Relaxed structures: Pnma GeSe(100) on P41212 TeO2(100)

2 cells of GeSe(100) on 1 of TeO2(100), with [001] along [010]; the film is strained by +4.5% and +0.4% in the plane and −1.4% along its normal. The learned potential PET-MAD placed the film on the substrate, for up to three pairs of terminations. DFT then relaxed up to 6 Å on each side of the interface, with the rest of the substrate held and the rest of the film rigid, and the same atoms of each slab alone.

The strained slab of Pnma GeSe(100) alone (20 Ge and 20 Se atoms), relaxed in r2SCAN+rVV10:
40
Lattice="4.7759 0 0 0 7.6001 0 0 0 38.4" pbc="T T F"
Ge 1.492 0.33 7.036
Ge 1.492 4.128 7.036
Se 3.203 2.229 7.266
Se 3.202 6.029 7.265
Se 0.828 0.33 9.481
Se 0.828 4.127 9.481
Ge 3.887 2.228 9.728
Ge 3.889 6.028 9.725
Ge 2.706 0.329 12.441
Ge 2.706 4.129 12.441
Se 1.013 2.222 12.745
Se 1.013 6.022 12.745
Se 3.402 0.324 14.908
Se 3.402 4.124 14.908
Ge 0.316 2.229 15.214
Ge 0.316 6.029 15.214
Ge 1.518 0.315 17.815
Ge 1.518 4.115 17.815
Se 3.207 2.221 18.122
Se 3.207 6.021 18.122
Se 0.822 0.321 20.283
Se 0.822 4.121 20.283
Ge 3.904 2.213 20.588
Ge 3.904 6.014 20.588
Ge 2.706 0.329 23.19
Ge 2.706 4.129 23.19
Se 1.013 2.222 23.494
Se 1.013 6.022 23.494
Se 3.402 0.324 25.656
Se 3.402 4.124 25.656
Ge 0.316 2.229 25.963
Ge 0.316 6.029 25.963
Ge 1.511 0.332 28.68
Ge 1.511 4.132 28.68
Se 3.213 2.231 28.938
Se 3.213 6.031 28.938
Se 0.812 0.33 31.127
Se 0.812 4.13 31.127
Ge 3.881 2.229 31.382
Ge 3.881 6.029 31.382
